Relaxed structures: I4/mmm WSi2(101) on I-4 BPO4(100)

4 cells of WSi2(101) on 2 of BPO4(100), with [010] along [001]; the film is strained by +3.8% and +2.2% in the plane and −1.3% along its normal. The learned potential PET-MAD placed the film on the substrate, for up to three pairs of terminations. DFT then relaxed up to 6 Å on each side of the interface, with the rest of the substrate held and the rest of the film rigid, and the same atoms of each slab alone.

The interface (18 B, 72 O, 18 P, 32 Si and 16 W atoms), relaxed in r2SCAN+rVV10:
156
Lattice="0 6.6485 0 -8.6168 0 0 0 0 46.08" pbc="T T F"
O -5.845 2.576 7.1
O -1.537 2.576 7.1
O -7.691 0.884 7.705
O -3.383 0.884 7.705
P -6.456 1.774 8.135
P -2.148 1.774 8.135
B -8.53 0.277 8.593
B -4.221 0.277 8.593
O -5.503 0.647 8.795
O -1.195 0.647 8.795
O -8.027 5.855 9.323
O -3.719 5.855 9.323
O -7.061 2.471 9.401
O -2.752 2.471 9.401
O -5.431 4.144 9.812
O -1.123 4.144 9.812
B -6.468 3.299 10.406
B -2.16 3.299 10.406
P -4.329 4.974 10.449
P -0.021 4.974 10.449
O -7.503 4.141 11.034
O -3.195 4.141 11.034
O -5.842 2.506 11.481
O -1.534 2.506 11.481
O -4.93 5.829 11.564
O -0.622 5.829 11.564
O -7.58 0.816 11.98
O -3.272 0.816 11.98
B -4.309 0 12.607
B -0.001 0 12.607
P -6.462 1.666 12.598
P -2.154 1.666 12.598
O -5.35 0.819 13.225
O -1.042 0.819 13.225
O -7.997 5.829 13.647
O -3.689 5.829 13.647
O -7.082 2.505 13.718
O -2.773 2.505 13.718
O -5.421 4.143 14.14
O -1.113 4.143 14.14
B -6.463 3.324 14.76
B -2.154 3.324 14.76
P -4.308 4.986 14.76
P 0 4.986 14.76
O -7.504 4.143 15.379
O -3.196 4.143 15.379
O -5.843 2.505 15.801
O -1.535 2.505 15.801
O -4.928 5.829 15.872
O -0.619 5.829 15.872
O -7.575 0.819 16.294
O -3.267 0.819 16.294
B -4.308 0 16.914
B 0 0 16.914
P -6.463 1.662 16.914
P -2.154 1.662 16.914
O -5.35 0.819 17.533
O -1.042 0.819 17.533
O -7.082 2.505 18.026
O -2.773 2.505 18.026
O -7.997 5.829 17.955
O -3.689 5.829 17.955
O -5.421 4.143 18.449
O -1.113 4.143 18.449
B -6.463 3.324 19.068
B -2.154 3.324 19.068
P -4.308 4.986 19.068
P 0 4.986 19.068
O -7.504 4.143 19.687
O -3.196 4.143 19.687
O -5.843 2.505 20.11
O -1.535 2.505 20.11
O -4.928 5.829 20.181
O -0.619 5.829 20.181
O -7.575 0.819 20.603
O -3.267 0.819 20.603
B -4.309 0.003 21.22
B 0 0.003 21.219
P -6.464 1.667 21.226
P -2.156 1.666 21.226
O -5.348 0.819 21.848
O -1.039 0.819 21.847
O -7.09 2.525 22.326
O -2.783 2.521 22.327
O -7.989 5.84 22.269
O -3.679 5.842 22.27
O -5.417 4.162 22.783
O -1.109 4.155 22.777
B -6.452 3.307 23.398
B -2.143 3.303 23.397
P -8.589 4.974 23.377
P -4.277 4.977 23.382
O -7.487 4.14 24.01
O -3.176 4.138 24.01
O -5.841 2.451 24.368
O -1.53 2.451 24.369
O -4.871 5.846 24.527
O -0.577 5.841 24.52
O -7.368 0.591 25.004
O -3.061 0.611 25.033
B -0.042 0.253 25.243
B -4.348 0.259 25.258
P -6.437 1.75 25.63
P -2.114 1.761 25.644
O -5.188 0.923 26.101
O -0.866 0.924 26.096
O -7.093 2.581 26.621
O -2.744 2.62 26.628
Si -7.353 1.489 29.121
Si -3.066 3.146 29.127
Si -7.34 4.814 29.06
Si -3.047 6.464 29.057
W -4.811 1.473 29.999
W -0.495 3.158 30.001
W -4.808 4.818 29.983
W -0.496 6.468 29.98
Si -2.291 1.462 30.85
Si -6.601 3.164 30.851
Si -2.296 4.835 30.855
Si -6.61 6.454 30.858
Si -8.461 1.486 31.819
Si -4.152 3.147 31.817
Si -8.462 4.813 31.82
Si -4.155 6.469 31.822
W -5.985 1.487 32.843
W -1.678 3.146 32.839
W -5.986 4.811 32.843
W -1.677 6.471 32.843
Si -3.492 1.486 33.787
Si -7.802 3.148 33.788
Si -3.493 4.809 33.788
Si -7.803 6.472 33.788
Si -1.052 1.486 34.756
Si -5.361 3.148 34.756
Si -1.052 4.81 34.756
Si -5.361 6.472 34.756
W -7.186 1.486 35.71
W -2.878 3.148 35.71
W -7.186 4.81 35.71
W -2.878 6.472 35.71
Si -4.711 1.487 36.725
Si -0.403 3.149 36.725
Si -4.711 4.811 36.725
Si -0.403 6.474 36.725
Si -2.277 1.486 37.702
Si -6.585 3.148 37.702
Si -2.277 4.81 37.702
Si -6.585 6.472 37.702
W -8.392 1.485 38.584
W -4.084 3.147 38.584
W -8.392 4.809 38.584
W -4.084 6.471 38.584
Si -5.855 1.485 39.444
Si -1.547 3.147 39.444
Si -5.855 4.809 39.444
Si -1.547 6.471 39.444

The strained slab of I4/mmm WSi2(101) alone (32 Si and 16 W atoms), relaxed in r2SCAN+rVV10:
48
Lattice="0 6.6485 0 -8.6168 0 0 0 0 24" pbc="T T F"
Si -7.231 1.518 6.811
Si -2.922 3.18 6.811
Si -7.231 4.842 6.811
Si -2.922 6.504 6.811
W -4.686 1.518 7.718
W -0.378 3.18 7.718
W -4.686 4.842 7.718
W -0.378 6.504 7.718
Si -2.175 1.518 8.576
Si -6.483 3.18 8.576
Si -2.175 4.842 8.576
Si -6.483 6.504 8.576
Si -8.343 1.518 9.546
Si -4.034 3.18 9.546
Si -8.343 4.842 9.546
Si -4.034 6.504 9.546
W -5.868 1.518 10.569
W -1.56 3.18 10.569
W -5.868 4.842 10.569
W -1.56 6.504 10.569
Si -3.377 1.518 11.514
Si -7.685 3.18 11.514
Si -3.377 4.842 11.514
Si -7.685 6.504 11.514
Si -0.937 1.518 12.484
Si -5.246 3.18 12.484
Si -0.937 4.842 12.484
Si -5.246 6.504 12.484
W -7.071 1.518 13.438
W -2.763 3.18 13.438
W -7.071 4.842 13.438
W -2.763 6.504 13.438
Si -4.596 1.519 14.452
Si -0.288 3.181 14.452
Si -4.596 4.843 14.452
Si -0.288 6.506 14.452
Si -2.161 1.518 15.43
Si -6.47 3.18 15.43
Si -2.161 4.842 15.43
Si -6.47 6.504 15.43
W -8.277 1.517 16.312
W -3.969 3.179 16.312
W -8.277 4.841 16.312
W -3.969 6.503 16.312
Si -5.74 1.517 17.172
Si -1.432 3.179 17.172
Si -5.74 4.841 17.172
Si -1.432 6.503 17.172
